Relaxed structures from a DFT study of Cl substituting for Al at the Σ3 (111)[1-10] symmetric tilt grain boundary in CsCl-type NiAl

They can include metastable forms and reference structures, such as a clean host or a free molecule. Learned potentials proposed many of the starting structures, and made any amorphous part.

A periodic cell (63 Al, 1 Cl and 64 Ni atoms), relaxed in r2SCAN with the first 20 atoms held:
128
Lattice="8.0999 0 0 4.05 7.0148 0 0 0 27.1272" pbc="T T T"
Al 1.012 0.585 0
Al 5.062 0.585 0
Al 3.037 4.092 0
Al 7.087 4.092 0
Ni 5.062 2.923 1.181
Ni 9.112 2.923 1.181
Ni 7.087 6.43 1.181
Ni 11.137 6.43 1.181
Al 3.037 1.754 1.759
Al 7.087 1.754 1.759
Al 5.062 5.261 1.759
Al 9.112 5.261 1.759
Al 3.037 1.754 25.368
Al 7.087 1.754 25.368
Al 5.062 5.261 25.368
Al 9.112 5.261 25.368
Ni 5.062 2.923 25.946
Ni 9.112 2.923 25.946
Ni 7.087 6.43 25.946
Ni 11.137 6.43 25.946
Ni 1.012 0.584 2.58
Ni 5.064 0.584 2.579
Ni 3.038 4.094 2.579
Ni 7.088 4.093 2.576
Al 5.065 2.925 3.517
Al 9.115 2.925 3.517
Al 7.09 6.432 3.517
Al 11.14 6.432 3.52
Ni 3.041 1.756 4.274
Ni 7.091 1.758 4.276
Ni 5.068 5.263 4.276
Ni 9.114 5.262 4.276
Al 1.015 0.586 5.1
Al 5.068 0.586 5.099
Al 3.042 4.097 5.099
Al 7.092 4.095 5.106
Ni 5.072 2.929 5.96
Ni 9.112 2.929 5.96
Ni 7.093 6.427 5.96
Ni 11.143 6.433 5.974
Al 3.042 1.757 6.742
Al 7.093 1.759 6.763
Al 5.069 5.263 6.764
Al 9.116 5.263 6.764
Ni 1.014 0.586 7.563
Ni 5.071 0.585 7.561
Ni 3.042 4.099 7.561
Ni 7.093 4.095 7.586
Al 5.067 2.925 8.434
Al 9.12 2.926 8.435
Al 7.094 6.436 8.435
Al 11.143 6.434 8.434
Ni 3.043 1.758 9.142
Ni 7.094 1.754 9.244
Ni 5.066 5.267 9.244
Ni 9.124 5.268 9.245
Al 1.035 0.598 10.007
Al 5.055 0.598 10.005
Al 3.045 4.079 10.005
Al 7.096 4.097 10.03
Ni 5.13 2.962 10.939
Ni 9.065 2.961 10.941
Ni 7.097 6.37 10.941
Ni 11.147 6.436 10.952
Al 7.097 1.752 11.788
Al 5.065 5.27 11.788
Al 9.129 5.271 11.789
Cl 3.045 1.757 12.33
Ni 1.031 0.595 12.375
Ni 5.061 0.598 12.373
Ni 3.048 4.083 12.373
Ni 7.098 4.098 12.387
Al 5.202 3.004 13.631
Al 8.991 3.002 13.632
Al 7.095 6.285 13.632
Al 11.147 6.436 13.553
Ni 1.007 0.582 14.759
Ni 5.089 0.582 14.758
Ni 3.048 4.117 14.758
Ni 7.097 4.098 14.821
Al 7.097 1.746 15.381
Al 3.048 1.76 15.374
Al 5.06 5.274 15.382
Al 9.134 5.274 15.38
Ni 5.062 2.923 16.163
Ni 9.133 2.922 16.162
Ni 7.097 6.449 16.162
Ni 11.146 6.436 16.19
Al 1.021 0.59 17.113
Al 5.067 0.59 17.112
Al 3.045 4.094 17.112
Al 7.095 4.096 17.131
Ni 3.044 1.758 17.876
Ni 7.094 1.751 17.889
Ni 5.063 5.268 17.889
Ni 9.125 5.269 17.888
Al 5.066 2.925 18.698
Al 9.121 2.925 18.697
Al 7.093 6.437 18.697
Al 11.143 6.434 18.706
Ni 1.018 0.588 19.564
Ni 5.065 0.589 19.562
Ni 3.042 4.093 19.562
Ni 7.092 4.095 19.56
Al 3.042 1.757 20.362
Al 7.092 1.757 20.366
Al 5.067 5.264 20.366
Al 9.118 5.264 20.366
Ni 5.066 2.926 21.166
Ni 9.119 2.926 21.166
Ni 7.093 6.435 21.166
Ni 11.143 6.434 21.169
Al 1.016 0.587 22.027
Al 5.067 0.587 22.027
Al 3.042 4.095 22.027
Al 7.091 4.095 22.027
Ni 3.041 1.756 22.846
Ni 7.091 1.756 22.849
Ni 5.066 5.264 22.849
Ni 9.116 5.264 22.848
Al 5.065 2.925 23.61
Al 9.115 2.925 23.61
Al 7.09 6.432 23.61
Al 11.14 6.432 23.611
Ni 1.013 0.585 24.55
Ni 5.062 0.585 24.551
Ni 3.038 4.092 24.55
Ni 7.087 4.092 24.55

A periodic cell (63 Al, 1 Cl and 64 Ni atoms), relaxed in r2SCAN with the first 20 atoms held:
128
Lattice="8.0999 0 0 4.05 7.0148 0 0 0 27.1272" pbc="T T T"
Al 1.012 0.585 0
Al 5.062 0.585 0
Al 3.037 4.092 0
Al 7.087 4.092 0
Ni 5.062 2.923 1.181
Ni 9.112 2.923 1.181
Ni 7.087 6.43 1.181
Ni 11.137 6.43 1.181
Al 3.037 1.754 1.759
Al 7.087 1.754 1.759
Al 5.062 5.261 1.759
Al 9.112 5.261 1.759
Al 3.037 1.754 25.368
Al 7.087 1.754 25.368
Al 5.062 5.261 25.368
Al 9.112 5.261 25.368
Ni 5.062 2.923 25.946
Ni 9.112 2.923 25.946
Ni 7.087 6.43 25.946
Ni 11.137 6.43 25.946
Ni 1.013 0.585 2.58
Ni 5.062 0.584 2.576
Ni 3.036 4.093 2.575
Ni 7.088 4.093 2.576
Al 5.065 2.925 3.512
Al 9.116 2.924 3.517
Al 7.091 6.431 3.519
Al 11.141 6.431 3.517
Ni 3.042 1.754 4.277
Ni 7.092 1.755 4.269
Ni 5.067 5.264 4.278
Ni 9.118 5.261 4.277
Al 1.019 0.585 5.104
Al 5.067 0.585 5.099
Al 3.042 4.094 5.099
Al 7.094 4.094 5.098
Ni 5.065 2.927 5.946
Ni 9.123 2.926 5.962
Ni 7.097 6.43 5.97
Ni 11.144 6.426 5.962
Al 7.093 1.755 6.738
Al 3.043 1.753 6.759
Al 5.07 5.265 6.76
Al 9.12 5.262 6.768
Ni 1.015 0.589 7.582
Ni 5.069 0.58 7.565
Ni 3.044 4.093 7.569
Ni 7.098 4.096 7.565
Al 5.066 2.927 8.395
Al 9.122 2.93 8.431
Al 7.097 6.431 8.439
Al 11.141 6.427 8.431
Ni 3.041 1.761 9.234
Ni 7.091 1.759 9.183
Ni 5.064 5.266 9.234
Ni 9.122 5.263 9.27
Al 1.031 0.581 10.021
Al 5.071 0.585 10.012
Al 3.045 4.097 10.022
Al 7.096 4.098 10.014
Ni 5.063 2.931 10.831
Ni 9.13 2.937 10.965
Ni 7.095 6.439 10.974
Ni 11.146 6.425 10.967
Al 7.148 1.733 11.621
Al 3.051 1.764 11.766
Al 5.074 5.255 11.771
Al 9.128 5.266 11.795
Ni 5.086 0.549 12.358
Ni 1.013 0.593 12.375
Ni 3.026 4.109 12.373
Ni 7.149 4.107 12.361
Cl 5.719 2.514 13.566
Al 9.209 2.904 13.563
Al 7.089 6.437 13.564
Al 11.215 6.364 13.563
Ni 1.012 0.594 14.753
Ni 5.084 0.551 14.768
Ni 3.025 4.109 14.755
Ni 7.146 4.107 14.765
Al 9.127 5.266 15.331
Al 3.049 1.765 15.362
Al 5.073 5.256 15.358
Al 7.147 1.733 15.505
Ni 9.129 2.938 16.163
Ni 7.094 6.439 16.153
Ni 11.145 6.426 16.16
Ni 5.062 2.932 16.295
Al 1.03 0.582 17.107
Al 5.07 0.586 17.115
Al 3.044 4.097 17.105
Al 7.096 4.098 17.113
Ni 3.04 1.762 17.894
Ni 7.09 1.759 17.944
Ni 5.064 5.266 17.893
Ni 9.121 5.263 17.856
Al 5.066 2.927 18.732
Al 9.121 2.93 18.696
Al 7.096 6.431 18.688
Al 11.14 6.428 18.696
Ni 1.014 0.589 19.545
Ni 5.069 0.58 19.562
Ni 3.043 4.093 19.558
Ni 7.098 4.096 19.562
Al 3.043 1.753 20.368
Al 7.093 1.756 20.389
Al 5.069 5.265 20.367
Al 9.12 5.262 20.359
Ni 5.064 2.927 21.181
Ni 9.123 2.927 21.166
Ni 7.097 6.43 21.158
Ni 11.143 6.427 21.165
Al 1.018 0.586 22.023
Al 5.067 0.585 22.028
Al 3.041 4.094 22.028
Al 7.094 4.094 22.029
Ni 5.067 5.264 22.849
Ni 3.041 1.754 22.85
Ni 7.092 1.755 22.858
Ni 9.118 5.262 22.85
Al 5.065 2.925 23.615
Al 9.116 2.924 23.61
Al 7.09 6.431 23.608
Al 11.141 6.431 23.61
Ni 1.013 0.585 24.547
Ni 5.062 0.584 24.551
Ni 3.036 4.093 24.552
Ni 7.088 4.093 24.551

A periodic cell (63 Al, 1 Cl and 64 Ni atoms), relaxed in r2SCAN with the first 20 atoms held:
128
Lattice="8.0999 0 0 4.05 7.0148 0 0 0 27.1272" pbc="T T T"
Al 1.012 0.585 0
Al 5.062 0.585 0
Al 3.037 4.092 0
Al 7.087 4.092 0
Ni 5.062 2.923 1.181
Ni 9.112 2.923 1.181
Ni 7.087 6.43 1.181
Ni 11.137 6.43 1.181
Al 3.037 1.754 1.759
Al 7.087 1.754 1.759
Al 5.062 5.261 1.759
Al 9.112 5.261 1.759
Al 3.037 1.754 25.368
Al 7.087 1.754 25.368
Al 5.062 5.261 25.368
Al 9.112 5.261 25.368
Ni 5.062 2.923 25.946
Ni 9.112 2.923 25.946
Ni 7.087 6.43 25.946
Ni 11.137 6.43 25.946
Ni 1.012 0.588 2.585
Ni 5.063 0.583 2.575
Ni 3.038 4.091 2.578
Ni 7.087 4.091 2.579
Al 5.065 2.924 3.514
Al 9.115 2.928 3.529
Al 7.093 6.43 3.518
Al 11.137 6.429 3.518
Ni 3.045 1.754 4.275
Ni 7.086 1.754 4.275
Ni 5.066 5.261 4.268
Ni 9.115 5.263 4.289
Al 1.016 0.596 5.099
Al 5.066 0.584 5.107
Al 3.039 4.092 5.109
Al 7.093 4.092 5.11
Ni 5.067 2.912 5.945
Ni 9.117 2.949 5.997
Ni 7.095 6.438 5.957
Ni 11.14 6.438 5.958
Al 5.067 5.259 6.726
Al 3.033 1.763 6.773
Al 7.1 1.763 6.773
Al 9.116 5.264 6.774
Ni 1.017 0.585 7.511
Ni 5.066 0.596 7.585
Ni 3.037 4.105 7.593
Ni 7.095 4.104 7.594
Al 5.067 2.899 8.419
Al 7.126 6.437 8.41
Al 11.107 6.439 8.412
Al 9.117 2.905 8.484
Ni 5.063 5.138 9.103
Ni 3.099 1.79 9.24
Ni 7.035 1.791 9.239
Ni 9.115 5.277 9.277
Al 5.07 0.603 10.06
Al 3.032 4.106 10.058
Al 7.104 4.107 10.058
Cl 1.032 0.069 10.256
Ni 5.071 2.985 10.976
Ni 9.121 3.005 11.037
Ni 7.166 6.467 11.094
Ni 11.083 6.465 11.087
Al 3.075 1.829 11.825
Al 7.07 1.827 11.82
Al 9.124 5.296 11.829
Al 5.073 5.215 12.073
Ni 1.022 0.64 12.376
Ni 5.073 0.648 12.414
Ni 3.037 4.131 12.41
Ni 7.109 4.129 12.411
Al 5.073 2.899 13.623
Al 9.121 2.948 13.588
Al 7.126 6.464 13.616
Al 11.118 6.465 13.614
Ni 1.025 0.597 14.732
Ni 5.075 0.594 14.783
Ni 3.054 4.099 14.769
Ni 7.095 4.099 14.77
Al 5.074 5.273 15.343
Al 3.047 1.767 15.363
Al 7.101 1.767 15.362
Al 9.124 5.267 15.353
Ni 5.073 2.935 16.183
Ni 9.123 2.933 16.163
Ni 7.098 6.44 16.168
Ni 11.149 6.441 16.168
Al 1.022 0.594 17.092
Al 5.071 0.592 17.117
Al 3.045 4.102 17.109
Al 7.097 4.101 17.11
Ni 3.044 1.761 17.878
Ni 7.096 1.761 17.878
Ni 5.07 5.271 17.87
Ni 9.12 5.268 17.88
Al 5.069 2.931 18.699
Al 9.12 2.929 18.693
Al 7.094 6.437 18.695
Al 11.145 6.437 18.695
Ni 1.018 0.59 19.549
Ni 5.068 0.591 19.56
Ni 3.043 4.098 19.556
Ni 7.093 4.098 19.556
Al 3.043 1.759 20.361
Al 7.094 1.759 20.361
Al 5.069 5.267 20.358
Al 9.118 5.267 20.361
Ni 5.069 2.929 21.163
Ni 9.119 2.928 21.162
Ni 7.094 6.436 21.162
Ni 11.144 6.435 21.162
Al 1.017 0.589 22.022
Al 5.067 0.589 22.025
Al 3.042 4.097 22.024
Al 7.093 4.097 22.024
Ni 3.041 1.758 22.845
Ni 7.092 1.758 22.845
Ni 5.067 5.265 22.844
Ni 9.117 5.266 22.846
Al 5.066 2.926 23.609
Al 9.115 2.926 23.608
Al 7.09 6.433 23.608
Al 11.141 6.433 23.608
Ni 1.013 0.585 24.548
Ni 5.063 0.585 24.55
Ni 3.037 4.093 24.55
Ni 7.088 4.093 24.549

A slab (63 Al, 1 Cl and 64 Ni atoms), relaxed in r2SCAN with the first 20 atoms held:
128
Lattice="8.0999 0 0 4.05 7.0148 0 0 0 38.69" pbc="T T F"
Al 3.035 1.76 18.097
Al 7.085 1.76 18.097
Al 5.06 5.267 18.097
Al 9.11 5.267 18.097
Ni 5.06 2.929 18.69
Ni 9.11 2.929 18.69
Ni 7.085 6.436 18.69
Ni 11.135 6.436 18.69
Al 1.01 0.59 19.867
Al 5.06 0.59 19.867
Al 3.035 4.098 19.867
Al 7.085 4.098 19.867
Ni 5.06 2.929 21.057
Ni 9.11 2.929 21.057
Ni 7.085 6.436 21.057
Ni 11.135 6.436 21.057
Al 3.035 1.76 21.625
Al 7.085 1.76 21.625
Al 5.06 5.267 21.625
Al 9.11 5.267 21.625
Cl 7.678 3.637 5.111
Al 9.239 2.848 6.499
Al 11.135 6.424 6.572
Al 7.08 6.556 6.566
Ni 5.072 0.51 7.43
Ni 1.012 0.586 7.364
Ni 2.99 4.116 7.445
Ni 7.124 4.165 7.366
Al 5.058 5.227 8.031
Al 3.09 1.774 8.058
Al 7.059 1.756 8.063
Al 9.127 5.26 8.084
Ni 5.053 2.914 8.884
Ni 9.1 2.909 8.922
Ni 7.073 6.407 8.97
Ni 11.151 6.426 9.025
Al 1.013 0.582 9.776
Al 5.062 0.587 9.8
Al 3.041 4.084 9.809
Al 7.073 4.079 9.76
Ni 3.026 1.751 10.584
Ni 7.084 1.752 10.595
Ni 5.06 5.262 10.599
Ni 9.108 5.26 10.592
Al 5.057 2.921 11.398
Al 9.11 2.925 11.413
Al 7.086 6.426 11.429
Al 11.134 6.43 11.451
Ni 7.085 4.088 12.248
Ni 1.017 0.592 12.26
Ni 5.058 0.589 12.272
Ni 3.038 4.096 12.275
Al 3.037 1.756 13.083
Al 7.086 1.754 13.085
Al 5.064 5.261 13.085
Al 9.108 5.26 13.088
Ni 5.06 2.922 13.877
Ni 9.113 2.921 13.884
Ni 7.086 6.433 13.889
Ni 11.136 6.428 13.901
Al 1.011 0.587 14.748
Al 7.085 4.092 14.741
Al 5.059 0.587 14.751
Al 3.036 4.091 14.75
Ni 3.034 1.754 15.575
Ni 7.086 1.752 15.567
Ni 5.061 5.264 15.57
Ni 9.108 5.261 15.574
Al 5.062 2.926 16.339
Al 9.108 2.924 16.341
Al 7.084 6.433 16.342
Al 11.135 6.433 16.346
Ni 1.011 0.59 17.284
Ni 5.059 0.591 17.281
Ni 3.035 4.095 17.278
Ni 7.085 4.098 17.276
Ni 1.01 0.59 22.46
Ni 5.06 0.59 22.46
Ni 3.035 4.097 22.461
Ni 7.085 4.097 22.461
Al 5.06 2.927 23.397
Al 9.11 2.927 23.397
Al 7.085 6.434 23.397
Al 11.135 6.434 23.397
Ni 3.035 1.756 24.156
Ni 7.085 1.757 24.157
Ni 5.06 5.264 24.157
Ni 9.11 5.264 24.157
Al 1.01 0.587 24.991
Al 5.06 0.587 24.991
Al 3.035 4.094 24.991
Al 7.085 4.094 24.991
Ni 5.06 2.926 25.845
Ni 9.11 2.926 25.845
Ni 7.085 6.433 25.845
Ni 11.135 6.433 25.845
Al 3.035 1.755 26.653
Al 7.085 1.755 26.653
Al 5.06 5.263 26.653
Al 9.11 5.263 26.653
Ni 1.01 0.586 27.468
Ni 5.06 0.586 27.467
Ni 3.035 4.093 27.467
Ni 7.085 4.093 27.468
Al 5.06 2.925 28.331
Al 9.11 2.925 28.331
Al 7.085 6.432 28.331
Al 11.135 6.432 28.331
Ni 3.035 1.755 29.136
Ni 7.085 1.755 29.137
Ni 5.06 5.262 29.137
Ni 9.11 5.262 29.136
Al 1.01 0.586 29.916
Al 5.06 0.586 29.916
Al 3.035 4.093 29.916
Al 7.085 4.093 29.916
Ni 5.06 2.923 30.858
Ni 9.11 2.923 30.858
Ni 7.085 6.431 30.858
Ni 11.135 6.431 30.858
Al 3.035 1.754 31.673
Al 7.085 1.754 31.673
Al 5.06 5.262 31.673
Al 9.11 5.262 31.673
Ni 1.01 0.585 32.183
Ni 5.06 0.585 32.183
Ni 3.035 4.093 32.183
Ni 7.085 4.093 32.183

A slab (63 Al, 1 Cl and 64 Ni atoms), relaxed in r2SCAN with the first 20 atoms held:
128
Lattice="8.0999 0 0 4.05 7.0148 0 0 0 38.69" pbc="T T F"
Al 3.035 1.76 18.097
Al 7.085 1.76 18.097
Al 5.06 5.267 18.097
Al 9.11 5.267 18.097
Ni 5.06 2.929 18.69
Ni 9.11 2.929 18.69
Ni 7.085 6.436 18.69
Ni 11.135 6.436 18.69
Al 1.01 0.59 19.867
Al 5.06 0.59 19.867
Al 3.035 4.098 19.867
Al 7.085 4.098 19.867
Ni 5.06 2.929 21.057
Ni 9.11 2.929 21.057
Ni 7.085 6.436 21.057
Ni 11.135 6.436 21.057
Al 3.035 1.76 21.625
Al 7.085 1.76 21.625
Al 5.06 5.267 21.625
Al 9.11 5.267 21.625
Al 5.062 2.925 6.522
Al 9.112 2.924 6.522
Al 7.087 6.432 6.522
Al 11.137 6.432 6.522
Ni 1.012 0.583 7.366
Ni 5.062 0.583 7.366
Ni 3.037 4.09 7.366
Ni 7.087 4.09 7.366
Al 3.037 1.753 8.04
Al 7.087 1.753 8.04
Al 5.062 5.26 8.04
Al 9.112 5.26 8.04
Ni 5.062 2.922 8.955
Ni 9.112 2.922 8.955
Ni 7.087 6.429 8.955
Ni 11.137 6.429 8.955
Al 1.012 0.585 9.781
Al 5.062 0.585 9.781
Al 3.037 4.092 9.781
Al 7.087 4.092 9.781
Ni 3.037 1.755 10.59
Ni 7.087 1.755 10.591
Ni 5.062 5.263 10.591
Ni 9.112 5.263 10.59
Al 5.062 2.924 11.422
Al 9.112 2.924 11.422
Al 7.087 6.431 11.422
Al 11.137 6.431 11.422
Ni 1.012 0.589 12.269
Ni 5.062 0.589 12.269
Ni 3.037 4.096 12.269
Ni 7.087 4.096 12.27
Al 3.037 1.757 13.082
Al 7.086 1.757 13.083
Al 5.061 5.264 13.083
Al 9.112 5.264 13.083
Ni 5.061 2.925 13.886
Ni 9.111 2.925 13.886
Ni 7.086 6.433 13.886
Ni 11.136 6.432 13.886
Al 1.011 0.588 14.75
Al 5.061 0.588 14.75
Al 3.036 4.096 14.75
Al 7.086 4.096 14.75
Ni 3.036 1.757 15.568
Ni 7.086 1.757 15.568
Ni 5.061 5.265 15.568
Ni 9.111 5.265 15.568
Al 5.06 2.927 16.341
Al 9.111 2.927 16.341
Al 7.086 6.435 16.341
Al 11.136 6.434 16.342
Ni 1.01 0.59 17.282
Ni 5.06 0.59 17.282
Ni 3.035 4.098 17.282
Ni 7.085 4.098 17.281
Ni 1.008 0.589 22.459
Ni 5.062 0.589 22.459
Ni 3.035 4.099 22.46
Ni 7.085 4.097 22.461
Al 5.057 2.926 23.398
Al 9.113 2.926 23.398
Al 7.085 6.438 23.398
Al 11.135 6.435 23.399
Ni 3.035 1.759 24.161
Ni 7.085 1.758 24.152
Ni 5.059 5.266 24.153
Ni 9.11 5.266 24.153
Al 1.012 0.59 24.991
Al 5.058 0.59 24.991
Al 3.035 4.095 24.991
Al 7.085 4.097 24.983
Ni 5.061 2.929 25.851
Ni 9.108 2.929 25.851
Ni 7.085 6.434 25.851
Ni 11.135 6.436 25.85
Al 7.085 1.756 26.644
Al 5.058 5.268 26.643
Al 9.112 5.268 26.644
Al 3.035 1.759 26.666
Ni 7.085 4.096 27.449
Ni 1.003 0.586 27.471
Ni 5.066 0.586 27.471
Ni 3.035 4.105 27.471
Al 5.052 2.923 28.321
Al 9.117 2.924 28.321
Al 7.085 6.444 28.321
Al 11.135 6.435 28.355
Ni 7.085 1.764 29.108
Ni 5.067 5.261 29.108
Ni 9.104 5.261 29.108
Ni 3.034 1.758 29.168
Al 0.995 0.58 29.919
Al 5.076 0.579 29.918
Al 3.035 4.115 29.918
Al 7.085 4.095 29.904
Ni 5.083 2.938 30.774
Ni 9.088 2.939 30.774
Ni 7.085 6.406 30.774
Ni 11.137 6.434 30.977
Al 7.085 1.728 31.689
Al 5.036 5.277 31.69
Al 9.135 5.278 31.691
Ni 1.265 0.732 32.163
Ni 4.803 0.735 32.162
Ni 3.036 3.795 32.161
Ni 7.086 4.094 32.159
Cl 3.033 1.754 33.23

A slab (63 Al, 1 Cl and 64 Ni atoms), relaxed in r2SCAN with the first 20 atoms held:
128
Lattice="8.0999 0 0 4.05 7.0148 0 0 0 38.69" pbc="T T F"
Al 3.035 1.76 18.097
Al 7.085 1.76 18.097
Al 5.06 5.267 18.097
Al 9.11 5.267 18.097
Ni 5.06 2.929 18.69
Ni 9.11 2.929 18.69
Ni 7.085 6.436 18.69
Ni 11.135 6.436 18.69
Al 1.01 0.59 19.867
Al 5.06 0.59 19.867
Al 3.035 4.098 19.867
Al 7.085 4.098 19.867
Ni 5.06 2.929 21.057
Ni 9.11 2.929 21.057
Ni 7.085 6.436 21.057
Ni 11.135 6.436 21.057
Al 3.035 1.76 21.625
Al 7.085 1.76 21.625
Al 5.06 5.267 21.625
Al 9.11 5.267 21.625
Cl 1.804 0.154 5.171
Al 7.402 6.245 6.542
Al 5.063 2.88 6.564
Al 9.102 3.946 6.714
Al 10.768 6.23 6.672
Ni 0.939 0.473 7.337
Ni 5.042 0.65 7.438
Ni 3.162 4.048 7.435
Ni 6.96 4.062 7.446
Al 7.125 1.741 8.043
Al 2.986 1.735 8.07
Al 5.062 5.273 8.135
Ni 9.113 2.918 8.905
Ni 7.097 6.429 8.932
Ni 5.067 2.917 9.002
Ni 11.161 6.445 8.998
Al 1.023 0.593 9.755
Al 5.067 0.571 9.8
Al 3.02 4.098 9.796
Al 7.114 4.099 9.8
Ni 3.04 1.754 10.588
Ni 7.089 1.754 10.594
Ni 5.064 5.263 10.622
Ni 9.122 5.268 10.556
Al 5.062 2.922 11.443
Al 9.113 2.927 11.402
Al 7.094 6.431 11.411
Al 11.138 6.436 11.436
Ni 1.019 0.59 12.258
Ni 5.061 0.585 12.277
Ni 3.032 4.097 12.267
Ni 7.086 4.095 12.268
Al 3.036 1.757 13.083
Al 7.09 1.756 13.084
Al 5.062 5.265 13.093
Al 9.112 5.262 13.063
Ni 5.061 2.924 13.904
Ni 9.113 2.929 13.876
Ni 7.095 6.432 13.882
Ni 11.134 6.432 13.893
Al 1.014 0.589 14.742
Al 3.035 4.095 14.749
Al 7.088 4.095 14.748
Al 5.062 0.587 14.752
Ni 3.037 1.757 15.572
Ni 7.09 1.755 15.571
Ni 5.062 5.266 15.573
Ni 9.112 5.264 15.563
Al 5.062 2.927 16.346
Al 9.111 2.928 16.339
Al 7.088 6.433 16.34
Al 11.135 6.433 16.344
Ni 1.011 0.591 17.274
Ni 5.06 0.59 17.284
Ni 3.034 4.097 17.282
Ni 7.086 4.098 17.28
Ni 1.01 0.59 22.461
Ni 5.06 0.59 22.46
Ni 3.035 4.097 22.461
Ni 7.085 4.097 22.461
Al 5.06 2.926 23.397
Al 9.11 2.927 23.397
Al 7.085 6.434 23.397
Al 11.135 6.434 23.397
Ni 3.035 1.757 24.157
Ni 7.085 1.757 24.157
Ni 5.06 5.264 24.157
Ni 9.11 5.264 24.157
Al 1.01 0.587 24.991
Al 5.06 0.587 24.991
Al 3.035 4.095 24.991
Al 7.085 4.095 24.991
Ni 5.06 2.926 25.845
Ni 9.11 2.926 25.845
Ni 7.085 6.433 25.845
Ni 11.135 6.433 25.845
Al 3.035 1.756 26.653
Al 7.085 1.756 26.653
Al 5.06 5.263 26.653
Al 9.11 5.263 26.653
Ni 1.01 0.586 27.467
Ni 5.06 0.586 27.467
Ni 3.035 4.093 27.467
Ni 7.085 4.093 27.467
Al 5.06 2.925 28.331
Al 9.11 2.925 28.331
Al 7.085 6.432 28.331
Al 11.135 6.432 28.331
Ni 3.035 1.755 29.136
Ni 7.085 1.755 29.136
Ni 5.06 5.262 29.136
Ni 9.11 5.262 29.136
Al 1.01 0.586 29.916
Al 5.06 0.586 29.916
Al 3.035 4.094 29.916
Al 7.085 4.094 29.916
Ni 5.06 2.924 30.858
Ni 9.11 2.924 30.858
Ni 7.085 6.431 30.858
Ni 11.135 6.431 30.858
Al 3.035 1.754 31.673
Al 7.085 1.754 31.673
Al 5.06 5.262 31.673
Al 9.11 5.262 31.673
Ni 1.01 0.585 32.183
Ni 5.06 0.586 32.183
Ni 3.035 4.093 32.183
Ni 7.085 4.093 32.183

A slab (64 Al and 64 Ni atoms), relaxed in r2SCAN with the first 20 atoms held:
128
Lattice="8.0999 0 0 4.05 7.0148 0 0 0 38.69" pbc="T T F"
Al 3.035 1.76 18.097
Al 7.085 1.76 18.097
Al 5.06 5.267 18.097
Al 9.11 5.267 18.097
Ni 5.06 2.929 18.69
Ni 9.11 2.929 18.69
Ni 7.085 6.436 18.69
Ni 11.135 6.436 18.69
Al 1.01 0.59 19.867
Al 5.06 0.59 19.867
Al 3.035 4.098 19.867
Al 7.085 4.098 19.867
Ni 5.06 2.929 21.057
Ni 9.11 2.929 21.057
Ni 7.085 6.436 21.057
Ni 11.135 6.436 21.057
Al 3.035 1.76 21.625
Al 7.085 1.76 21.625
Al 5.06 5.267 21.625
Al 9.11 5.267 21.625
Al 5.056 2.922 6.523
Al 9.106 2.922 6.523
Al 7.081 6.429 6.523
Al 11.131 6.429 6.523
Ni 1.006 0.58 7.367
Ni 5.056 0.58 7.367
Ni 3.031 4.088 7.367
Ni 7.081 4.087 7.367
Al 3.031 1.75 8.04
Al 7.081 1.75 8.04
Al 5.056 5.257 8.04
Al 9.106 5.257 8.04
Ni 5.056 2.919 8.956
Ni 9.106 2.919 8.956
Ni 7.081 6.426 8.956
Ni 11.131 6.426 8.956
Al 1.006 0.582 9.781
Al 5.056 0.582 9.781
Al 3.031 4.09 9.781
Al 7.081 4.09 9.781
Ni 3.032 1.752 10.591
Ni 7.082 1.752 10.591
Ni 5.057 5.26 10.591
Ni 9.107 5.26 10.591
Al 5.057 2.922 11.422
Al 9.107 2.922 11.422
Al 7.082 6.429 11.422
Al 11.132 6.429 11.422
Ni 1.007 0.587 12.27
Ni 5.057 0.587 12.27
Ni 3.032 4.094 12.27
Ni 7.082 4.094 12.27
Al 3.032 1.755 13.083
Al 7.082 1.755 13.083
Al 5.057 5.262 13.083
Al 9.107 5.262 13.083
Ni 5.058 2.923 13.886
Ni 9.107 2.923 13.886
Ni 7.083 6.431 13.886
Ni 11.132 6.431 13.886
Al 1.008 0.587 14.75
Al 5.058 0.587 14.75
Al 3.033 4.094 14.75
Al 7.083 4.094 14.75
Ni 3.033 1.756 15.568
Ni 7.083 1.756 15.568
Ni 5.058 5.264 15.568
Ni 9.108 5.264 15.568
Al 5.059 2.926 16.341
Al 9.109 2.926 16.341
Al 7.084 6.434 16.341
Al 11.134 6.434 16.341
Ni 1.01 0.59 17.282
Ni 5.06 0.59 17.282
Ni 3.035 4.098 17.281
Ni 7.085 4.098 17.281
Ni 1.01 0.59 22.461
Ni 5.06 0.59 22.461
Ni 3.035 4.097 22.461
Ni 7.085 4.097 22.461
Al 5.06 2.926 23.397
Al 9.11 2.926 23.397
Al 7.085 6.434 23.397
Al 11.135 6.434 23.397
Ni 3.035 1.756 24.156
Ni 7.085 1.756 24.156
Ni 5.06 5.264 24.157
Ni 9.11 5.264 24.157
Al 1.01 0.587 24.991
Al 5.06 0.587 24.991
Al 3.035 4.094 24.991
Al 7.085 4.094 24.991
Ni 5.06 2.926 25.845
Ni 9.11 2.926 25.845
Ni 7.085 6.433 25.845
Ni 11.135 6.433 25.845
Al 3.035 1.755 26.653
Al 7.085 1.755 26.653
Al 5.06 5.263 26.653
Al 9.11 5.263 26.653
Ni 1.01 0.586 27.467
Ni 5.06 0.586 27.467
Ni 3.035 4.093 27.467
Ni 7.085 4.093 27.467
Al 5.06 2.925 28.331
Al 9.11 2.925 28.331
Al 7.085 6.432 28.331
Al 11.135 6.432 28.331
Ni 3.035 1.755 29.136
Ni 7.085 1.755 29.136
Ni 5.06 5.262 29.136
Ni 9.11 5.262 29.136
Al 1.01 0.586 29.916
Al 5.06 0.586 29.916
Al 3.035 4.094 29.916
Al 7.085 4.094 29.916
Ni 5.06 2.924 30.858
Ni 9.11 2.924 30.858
Ni 7.085 6.431 30.857
Ni 11.135 6.431 30.857
Al 3.035 1.754 31.673
Al 7.085 1.754 31.673
Al 5.06 5.262 31.673
Al 9.11 5.262 31.673
Ni 1.01 0.585 32.183
Ni 5.06 0.585 32.183
Ni 3.035 4.093 32.183
Ni 7.085 4.093 32.183
